Relaxed structures from a DFT study of Al on W's site at the 1/2⟨111⟩ screw dislocation in W (Im-3m)

They can include metastable forms and reference structures, such as a clean host or a free molecule. Learned potentials proposed many of the starting structures, and made any amorphous part.

The defect in the dipole's cell (AlW692), relaxed in PBEsol with the first 510 atoms held:
693
Lattice="27.0911 -24.573 1.3645 27.0911 24.573 -1.3645 0 0 8.1959" pbc="T T T"
W 27.739 21.22 -1.048
W 14.846 12.286 -0.56
W 38.057 12.286 -0.622
W 18.725 10.058 -0.394
W 34.188 10.056 -0.444
W 18.725 14.513 -0.394
W 34.188 14.516 -0.444
W 18.73 5.598 -0.292
W 22.596 7.825 -0.271
W 30.321 7.82 -0.297
W 26.46 10.053 -0.285
W 22.595 12.285 -0.315
W 30.324 12.285 -0.341
W 26.46 14.517 -0.285
W 22.596 16.746 -0.27
W 30.321 16.75 -0.297
W 30.312 3.35 -0.165
W 26.457 5.587 -0.202
W 26.457 18.983 -0.201
W 30.312 21.222 -0.164
W 18.73 1.13 -0.056
W 9.648 3.382 -0.082
W 22.593 3.359 -0.137
W 26.447 1.117 -0.048
W 26.448 23.455 -0.047
W 9.663 7.834 0.073
W 18.719 -3.354 0.215
W 14.889 -1.138 0.218
W 13.558 5.616 0.33
W 13.552 10.061 0.293
W 4.501 -1.111 0.377
W 36.767 14.515 0.355
W 14.84 -5.6 0.491
W 8.349 1.134 0.536
W 17.436 7.83 0.506
W 32.897 7.823 0.546
W 17.432 12.285 0.46
W 32.9 12.285 0.502
W 32.897 16.749 0.546
W 38.052 -10.062 0.614
W 4.494 3.365 0.618
W 21.306 10.056 0.584
W 29.036 10.053 0.603
W 25.172 12.285 0.616
W 21.306 14.514 0.584
W 29.035 14.518 0.603
W 13.577 1.143 0.677
W 17.444 3.369 0.681
W 21.307 5.595 0.679
W 29.031 5.586 0.688
W 25.172 7.822 0.658
W 25.172 16.748 0.659
W 29.031 18.985 0.689
W 10.966 -7.831 0.756
W 10.956 -3.378 0.835
W 25.167 3.355 0.781
W 25.166 21.217 0.783
W 21.302 1.125 0.865
W 29.02 1.113 0.852
W 8.365 5.604 0.854
W 7.092 -5.594 1.009
W 29.011 -3.359 1.044
W 17.446 -1.116 1.026
W 25.157 -1.118 0.955
W 25.147 -18.984 1.107
W 25.147 -5.588 1.108
W 21.292 -3.351 1.072
W 12.257 3.415 1.137
W 12.257 7.837 1.137
W 32.874 -18.973 1.198
W 29.008 -16.746 1.177
W 25.144 -14.517 1.191
W 21.28 -12.286 1.248
W 29.009 -12.286 1.222
W 25.144 -10.054 1.192
W 21.283 -7.821 1.204
W 29.009 -7.825 1.177
W 32.874 -5.599 1.199
W 7.067 -1.116 1.246
W 32.879 -14.514 1.3
W 32.879 -10.059 1.301
W 17.422 -5.593 1.263
W 16.141 10.059 1.327
W 35.477 12.286 1.317
W 16.141 14.512 1.328
W 17.416 -10.056 1.35
W 13.556 -3.378 1.437
W 3.211 1.126 1.408
W 16.149 5.603 1.419
W 35.476 16.746 1.351
W 13.547 -12.287 1.528
W 36.758 -12.287 1.467
W 13.547 -7.831 1.515
W 20.017 7.828 1.501
W 23.884 10.054 1.53
W 31.611 10.053 1.461
W 20.015 12.285 1.454
W 27.748 12.285 1.518
W 23.884 14.516 1.531
W 31.611 14.518 1.461
W 10.935 1.141 1.594
W 7.069 3.37 1.591
W 23.882 5.591 1.617
W 31.605 5.588 1.551
W 27.747 7.82 1.56
W 27.747 16.75 1.561
W 23.882 18.98 1.618
W 31.605 18.983 1.552
W 40.643 -10.062 1.658
W 16.163 1.133 1.737
W 20.019 3.365 1.655
W 27.739 3.351 1.683
W 27.739 21.22 1.684
W 9.673 -5.6 1.781
W 23.876 1.121 1.778
W 27.728 -23.452 1.859
W 20.012 -1.111 1.896
W 27.729 -1.121 1.861
W 10.956 5.617 1.943
W 27.721 -18.98 2.021
W 27.722 -5.591 2.021
W 23.865 -3.352 1.955
W 31.585 -3.365 1.984
W 23.857 -16.751 2.078
W 31.587 -16.744 2.137
W 27.72 -14.516 2.108
W 23.856 -12.286 2.12
W 27.72 -10.055 2.108
W 23.857 -7.821 2.079
W 31.587 -7.828 2.138
W 19.999 -5.588 2.088
W 5.793 -3.355 2.058
W 16.145 -3.365 2.138
W 9.624 -1.138 2.056
W 38.057 12.286 2.11
W 31.589 -12.286 2.185
W 19.993 -10.054 2.177
W 1.929 -1.114 2.218
W 14.85 7.834 2.201
W 14.846 12.286 2.172
W 35.463 -14.513 2.311
W 16.127 -12.286 2.321
W 35.463 -10.06 2.311
W 16.128 -7.826 2.288
W 5.783 1.13 2.329
W 18.725 10.058 2.338
W 34.188 10.056 2.288
W 18.725 14.513 2.338
W 34.188 14.516 2.288
W 14.865 3.382 2.354
W 18.73 5.598 2.44
W 30.321 7.82 2.435
W 26.46 10.053 2.447
W 22.595 12.285 2.417
W 30.324 12.285 2.391
W 26.46 14.517 2.447
W 30.321 16.75 2.435
W 39.348 -12.287 2.501
W 12.256 -10.059 2.502
W 12.257 -5.603 2.502
W 12.258 -1.144 2.499
W 26.457 5.587 2.53
W 22.596 7.825 2.461
W 22.596 16.746 2.462
W 26.457 18.983 2.531
W 9.648 3.382 2.65
W 22.593 3.359 2.595
W 30.312 3.35 2.567
W 30.312 21.222 2.568
W 18.73 1.13 2.676
W 26.447 1.117 2.684
W 26.448 23.455 2.685
W 22.584 -1.114 2.787
W 30.302 -1.126 2.774
W 9.663 7.834 2.805
W 26.437 -21.217 2.856
W 8.368 -3.366 2.867
W 18.719 -3.354 2.947
W 26.438 -3.355 2.857
W 30.297 -18.976 2.959
W 26.432 -16.749 2.979
W 22.568 -14.518 3.035
W 26.432 -12.285 3.023
W 22.568 -10.053 3.035
W 26.432 -7.823 2.98
W 22.573 -5.587 2.95
W 30.297 -5.596 2.959
W 14.889 -1.138 2.95
W 13.552 10.061 3.025
W 34.168 -16.743 3.132
W 30.298 -14.515 3.054
W 18.704 -12.286 3.137
W 30.298 -10.057 3.055
W 18.707 -7.823 3.093
W 34.168 -7.831 3.133
W 4.501 -1.111 3.109
W 13.558 5.616 3.062
W 36.767 14.515 3.087
W 34.172 -12.286 3.178
W 14.84 -5.6 3.223
W 17.436 7.83 3.238
W 17.432 12.285 3.192
W 32.9 12.285 3.234
W 38.052 -14.512 3.345
W 14.837 -10.058 3.283
W 38.052 -10.062 3.346
W 8.349 1.134 3.268
W 32.897 7.823 3.278
W 21.306 10.056 3.316
W 29.036 10.053 3.335
W 25.172 12.285 3.348
W 21.306 14.514 3.316
W 29.035 14.518 3.335
W 32.897 16.749 3.278
W 13.577 1.143 3.409
W 4.494 3.365 3.35
W 17.444 3.369 3.413
W 21.307 5.595 3.411
W 29.031 5.586 3.42
W 25.172 7.822 3.39
W 25.172 16.748 3.391
W 29.031 18.985 3.421
W 10.966 -7.831 3.488
W 25.167 3.355 3.513
W 25.166 21.217 3.515
W 10.956 -3.378 3.567
W 21.302 1.125 3.597
W 29.02 1.113 3.584
W 8.365 5.604 3.586
W 7.092 -5.594 3.741
W 25.157 -1.118 3.687
W 29.011 -21.213 3.774
W 25.147 -18.984 3.839
W 25.147 -5.588 3.84
W 21.292 -3.351 3.804
W 29.011 -3.359 3.776
W 17.446 -1.116 3.758
W 32.874 -18.973 3.93
W 29.008 -16.746 3.909
W 25.144 -14.517 3.923
W 25.144 -10.054 3.924
W 21.283 -7.821 3.936
W 29.009 -7.825 3.909
W 32.874 -5.599 3.931
W 12.257 3.415 3.869
W 12.257 7.837 3.869
W 32.879 -14.514 4.032
W 21.28 -12.286 3.98
W 29.009 -12.286 3.954
W 32.879 -10.059 4.033
W 17.422 -5.593 3.995
W 7.067 -1.116 3.978
W 35.477 12.286 4.049
W 17.416 -10.056 4.082
W 3.211 1.126 4.14
W 16.141 10.059 4.059
W 16.141 14.512 4.06
W 35.476 16.746 4.083
W 36.758 -12.287 4.199
W 13.547 -7.831 4.247
W 13.556 -3.378 4.169
W 16.149 5.603 4.151
W 20.017 7.828 4.233
W 31.611 10.053 4.193
W 20.015 12.285 4.186
W 31.611 14.518 4.193
W 13.547 -12.287 4.26
W 10.935 1.141 4.326
W 7.069 3.37 4.323
W 23.882 5.591 4.349
W 31.605 5.588 4.283
W 27.747 7.82 4.292
W 23.884 10.054 4.262
W 27.748 12.285 4.25
W 23.884 14.516 4.263
W 27.747 16.75 4.293
W 31.605 18.983 4.283
W 40.643 -10.062 4.39
W 20.019 3.365 4.387
W 27.739 3.351 4.415
W 23.882 18.98 4.35
W 27.739 21.22 4.416
W 9.673 -5.6 4.513
W 16.163 1.133 4.469
W 23.876 1.121 4.51
W 27.728 -23.452 4.591
W 20.012 -1.111 4.628
W 27.729 -1.121 4.593
W 23.865 -3.352 4.687
W 31.585 -3.365 4.716
W 10.956 5.617 4.675
W 27.721 -18.98 4.753
W 23.857 -16.751 4.81
W 27.72 -14.516 4.84
W 27.72 -10.055 4.84
W 23.857 -7.821 4.811
W 19.999 -5.588 4.82
W 27.722 -5.591 4.753
W 5.793 -3.355 4.79
W 9.624 -1.138 4.788
W 38.057 12.286 4.842
W 31.587 -16.744 4.869
W 23.856 -12.286 4.852
W 31.589 -12.286 4.917
W 19.993 -10.054 4.909
W 31.587 -7.828 4.87
W 16.145 -3.365 4.87
W 14.85 7.834 4.933
W 14.846 12.286 4.904
W 35.463 -14.513 5.043
W 35.463 -10.06 5.043
W 16.128 -7.827 5.02
W 1.929 -1.114 4.95
W 34.188 10.056 5.02
W 34.188 14.516 5.02
W 16.127 -12.286 5.053
W 5.783 1.13 5.061
W 14.865 3.382 5.086
W 18.725 10.058 5.07
W 22.595 12.285 5.149
W 30.324 12.285 5.123
W 18.725 14.513 5.07
W 39.348 -12.287 5.233
W 12.256 -10.059 5.234
W 12.257 -5.603 5.234
W 12.258 -1.144 5.231
W 18.73 5.598 5.172
W 22.596 7.825 5.193
W 30.321 7.82 5.167
W 26.46 10.053 5.179
W 26.46 14.517 5.179
W 22.596 16.746 5.194
W 30.321 16.75 5.167
W 22.593 3.359 5.327
W 30.312 3.35 5.299
W 26.457 5.587 5.262
W 26.457 18.983 5.263
W 30.312 21.222 5.3
W 18.73 1.13 5.408
W 26.447 1.117 5.416
W 9.648 3.382 5.382
W 26.448 23.455 5.417
W 22.584 -1.114 5.519
W 30.302 -1.126 5.506
W 9.663 7.834 5.537
W 26.437 -21.217 5.588
W 8.368 -3.366 5.599
W 26.438 -3.355 5.589
W 30.297 -18.976 5.691
W 26.432 -16.749 5.711
W 26.432 -7.823 5.712
W 22.573 -5.587 5.682
W 30.297 -5.596 5.691
W 18.719 -3.354 5.679
W 14.889 -1.138 5.682
W 22.568 -14.518 5.767
W 30.298 -14.515 5.786
W 26.432 -12.285 5.755
W 22.568 -10.053 5.767
W 30.298 -10.057 5.786
W 18.707 -7.823 5.825
W 4.501 -1.111 5.841
W 13.558 5.616 5.794
W 13.552 10.061 5.757
W 36.767 14.515 5.819
W 34.168 -16.743 5.864
W 18.704 -12.286 5.869
W 34.172 -12.286 5.91
W 34.168 -7.831 5.865
W 17.432 12.285 5.924
W 14.837 -10.058 6.015
W 14.84 -5.6 5.955
W 8.349 1.134 6
W 17.436 7.83 5.97
W 32.897 7.823 6.01
W 21.306 10.056 6.048
W 32.9 12.285 5.966
W 21.306 14.514 6.048
W 32.897 16.749 6.01
W 38.052 -14.512 6.077
W 38.052 -10.062 6.078
W 13.577 1.143 6.141
W 4.494 3.365 6.082
W 17.444 3.369 6.145
W 21.307 5.595 6.143
W 25.172 7.822 6.122
W 29.036 10.053 6.067
W 25.172 12.285 6.08
W 29.035 14.518 6.067
W 25.172 16.748 6.123
W 10.966 -7.831 6.22
W 25.167 3.355 6.245
W 29.031 5.586 6.152
W 29.031 18.985 6.153
W 25.166 21.217 6.247
W 10.956 -3.378 6.299
W 21.302 1.125 6.329
W 29.02 1.113 6.316
W 8.365 5.604 6.318
W 25.157 -1.118 6.419
W 29.011 -21.213 6.506
W 7.092 -5.594 6.473
W 21.292 -3.351 6.536
W 29.011 -3.359 6.508
W 17.446 -1.116 6.49
W 25.147 -18.984 6.571
W 29.008 -16.746 6.641
W 29.009 -7.825 6.641
W 25.147 -5.588 6.572
W 12.257 3.415 6.601
W 12.257 7.837 6.601
W 32.874 -18.973 6.662
W 25.144 -14.517 6.655
W 21.28 -12.286 6.712
W 29.009 -12.286 6.686
W 25.144 -10.054 6.655
W 21.283 -7.821 6.668
W 17.422 -5.593 6.727
W 32.874 -5.599 6.663
W 7.067 -1.116 6.71
W 32.879 -14.514 6.764
W 17.416 -10.056 6.814
W 32.879 -10.059 6.765
W 16.141 10.059 6.791
W 35.477 12.286 6.781
W 16.141 14.512 6.792
W 35.476 16.746 6.815
W 36.758 -12.287 6.931
W 13.556 -3.378 6.901
W 3.211 1.126 6.872
W 16.149 5.603 6.883
W 31.611 10.053 6.925
W 20.015 12.285 6.918
W 31.611 14.518 6.926
W 13.547 -12.287 6.992
W 13.547 -7.831 6.979
W 31.605 5.588 7.015
W 20.017 7.828 6.965
W 27.747 7.82 7.024
W 23.884 10.054 6.994
W 27.748 12.285 6.982
W 23.884 14.516 6.995
W 27.747 16.75 7.025
W 31.605 18.983 7.016
W 40.643 -10.062 7.122
W 10.935 1.141 7.058
W 7.069 3.37 7.055
W 20.019 3.365 7.119
W 27.739 3.351 7.147
W 23.882 5.591 7.081
W 23.882 18.98 7.082
W 9.673 -5.6 7.245
W 16.163 1.133 7.201
W 23.876 1.121 7.242
W 27.728 -23.452 7.323
W 27.729 -1.121 7.325
W 23.865 -3.352 7.419
W 31.585 -3.365 7.448
W 20.012 -1.111 7.36
W 10.956 5.617 7.407
W 27.721 -18.98 7.485
W 23.857 -16.751 7.542
W 23.857 -7.821 7.543
W 27.722 -5.591 7.485
W 5.793 -3.355 7.522
W 9.624 -1.138 7.52
W 31.587 -16.744 7.601
W 27.72 -14.516 7.572
W 23.856 -12.286 7.584
W 31.589 -12.286 7.649
W 19.993 -10.054 7.641
W 27.72 -10.055 7.572
W 31.587 -7.828 7.602
W 19.999 -5.588 7.552
W 16.145 -3.365 7.602
W 1.929 -1.114 7.682
W 14.85 7.834 7.665
W 35.463 -14.513 7.775
W 16.127 -12.286 7.785
W 35.463 -10.06 7.775
W 16.128 -7.827 7.752
W 5.783 1.13 7.793
W 14.865 3.382 7.819
W 39.348 -12.287 7.966
W 12.256 -10.059 7.966
W 12.257 -5.603 7.966
W 12.258 -1.144 7.963
W 30.302 -1.126 8.238
W 26.437 -21.217 8.32
W 8.368 -3.366 8.331
W 26.438 -3.355 8.321
W 22.584 -1.114 8.251
W 30.297 -18.976 8.423
W 26.432 -16.749 8.443
W 26.432 -7.823 8.444
W 22.573 -5.587 8.414
W 30.297 -5.596 8.423
W 22.568 -14.518 8.499
W 30.298 -14.515 8.518
W 26.432 -12.285 8.487
W 22.568 -10.053 8.499
W 30.298 -10.057 8.519
W 34.168 -16.743 8.596
W 18.704 -12.286 8.601
W 34.172 -12.286 8.642
W 18.707 -7.823 8.557
W 34.168 -7.831 8.597
W 14.837 -10.058 8.748
W 38.052 -14.512 8.809
W 29.011 -21.213 9.238
W 44.515 5.596 -0.096
W 40.635 3.383 0.104
W 34.16 -3.37 0.226
W 38.025 -1.147 0.232
W 40.639 7.827 0.155
W 47.107 -3.363 0.283
W 43.223 -1.078 0.323
W 50.967 -1.122 0.411
W 36.767 5.596 0.423
W 36.767 10.057 0.358
W 47.105 1.112 0.528
W 38.047 -5.615 0.573
W 36.71 1.131 0.699
W 32.885 3.353 0.694
W 47.091 5.59 0.725
W 21.307 18.977 0.677
W 41.941 -7.832 0.831
W 43.225 3.353 0.769
W 43.219 7.824 0.928
W 41.955 -3.373 0.973
W 32.874 -1.131 0.964
W 45.819 -5.597 1.068
W 39.348 5.599 1.149
W 39.347 10.057 1.14
W 21.283 -16.751 1.204
W 49.682 -3.359 1.227
W 39.318 1.148 1.201
W 36.739 -3.382 1.282
W 45.817 -1.131 1.301
W 17.415 -14.517 1.352
W 36.754 -7.834 1.437
W 49.676 1.113 1.421
W 35.477 7.825 1.354
W 35.458 3.363 1.508
W 20.017 16.745 1.5
W 41.962 1.153 1.615
W 45.81 3.36 1.585
W 40.647 -5.612 1.687
W 31.593 1.111 1.745
W 44.526 -7.83 1.867
W 35.437 -1.135 1.905
W 41.93 5.6 1.872
W 41.928 10.055 1.922
W 23.866 -21.221 1.955
W 44.525 -3.357 2.027
W 40.656 -1.143 1.994
W 38.058 7.827 2.132
W 19.992 -14.519 2.178
W 35.455 -5.604 2.218
W 48.39 -1.125 2.225
W 38.04 3.377 2.224
W 52.247 1.117 2.32
W 44.536 1.116 2.386
W 48.383 3.349 2.436
W 34.184 5.591 2.381
W 39.348 -7.838 2.5
W 39.346 -3.413 2.493
W 34.157 1.114 2.616
W 44.508 5.586 2.632
W 43.239 -5.601 2.777
W 40.637 3.379 2.83
W 40.637 7.826 2.888
W 22.573 -18.986 2.951
W 34.16 -3.37 2.959
W 47.105 -3.365 3.017
W 38.022 -1.146 2.961
W 18.707 -16.748 3.095
W 43.251 -1.144 3.077
W 50.967 -1.123 3.144
W 36.768 10.056 3.09
W 36.767 5.597 3.157
W 38.044 -5.618 3.305
W 47.094 1.111 3.261
W 36.717 1.136 3.429
W 32.885 3.354 3.427
W 21.306 18.976 3.409
W 43.236 3.364 3.512
W 47.088 5.59 3.457
W 41.941 -7.833 3.563
W 41.951 -3.388 3.699
W 32.874 -1.131 3.698
W 43.219 7.823 3.662
W 45.819 -5.598 3.798
W 21.284 -16.751 3.936
W 39.337 1.133 3.924
W 39.354 5.588 3.89
W 39.348 10.057 3.873
W 36.736 -3.385 4.014
W 49.682 -3.359 3.958
W 45.821 -1.132 4.028
W 17.415 -14.515 4.083
W 35.477 7.824 4.087
W 36.754 -7.834 4.169
W 49.675 1.113 4.151
W 35.463 3.361 4.242
W 20.017 16.744 4.232
W 41.984 1.115 4.283
W 45.815 3.352 4.309
W 40.646 -5.617 4.421
W 31.593 1.111 4.477
W 44.526 -7.83 4.6
W 35.442 -1.134 4.637
W 41.929 5.596 4.599
W 23.866 -21.22 4.687
W 40.66 -1.167 4.716
W 41.928 10.055 4.653
W 44.532 -3.368 4.768
W 19.993 -14.518 4.91
W 38.056 3.372 4.95
W 38.059 7.827 4.862
W 35.455 -5.604 4.951
W 48.39 -1.126 4.958
W 44.52 1.112 5.129
W 52.246 1.117 5.053
W 34.185 5.59 5.112
W 39.347 -7.838 5.232
W 39.339 -3.417 5.224
W 48.384 3.351 5.168
W 34.161 1.115 5.348
W 44.515 5.595 5.365
W 43.238 -5.601 5.51
W 40.681 3.322 5.585
W 40.639 7.826 5.621
W 22.572 -18.986 5.682
W 34.16 -3.37 5.691
W 47.107 -3.363 5.749
W 38.023 -1.143 5.69
W 18.706 -16.748 5.825
W 43.253 -1.147 5.804
W 36.768 10.055 5.822
W 50.966 -1.122 5.875
W 36.768 5.596 5.888
W 38.046 -5.617 6.039
W 47.107 1.111 5.988
W 21.306 18.977 6.141
W 36.728 1.134 6.163
W 32.886 3.353 6.159
W 43.266 3.38 6.23
W 47.09 5.591 6.187
W 41.94 -7.833 6.295
W 41.949 -3.381 6.436
W 32.875 -1.131 6.429
W 43.218 7.823 6.391
W 45.818 -5.596 6.531
W 39.353 5.598 6.608
W 39.348 10.057 6.604
W 21.283 -16.75 6.668
W 36.738 -3.381 6.746
W 49.682 -3.359 6.691
W 39.371 1.123 6.652
W 17.415 -14.516 6.816
W 45.818 -1.129 6.763
W 35.478 7.824 6.819
W 36.754 -7.834 6.901
W 49.672 1.113 6.884
Al 42.032 1.168 7.047
W 35.463 3.36 6.971
W 45.825 3.362 7.045
W 20.016 16.745 6.964
W 40.647 -5.611 7.154
W 31.593 1.111 7.208
W 44.526 -7.829 7.331
W 41.931 5.596 7.333
W 23.865 -21.221 7.419
W 35.442 -1.135 7.369
W 41.928 10.056 7.385
W 44.533 -3.363 7.505
W 40.662 -1.113 7.462
W 19.993 -14.517 7.643
W 38.06 7.826 7.595
W 35.455 -5.603 7.683
W 48.389 -1.125 7.691
W 38.046 3.371 7.683
W 52.248 1.117 7.784
W 34.184 5.59 7.844
W 44.564 1.134 7.863
W 48.384 3.351 7.902
W 39.347 -7.837 7.964
W 39.35 -3.404 7.955
W 34.158 1.115 8.078
W 43.239 -5.599 8.241
W 22.574 -18.986 8.414
W 18.706 -16.751 8.558
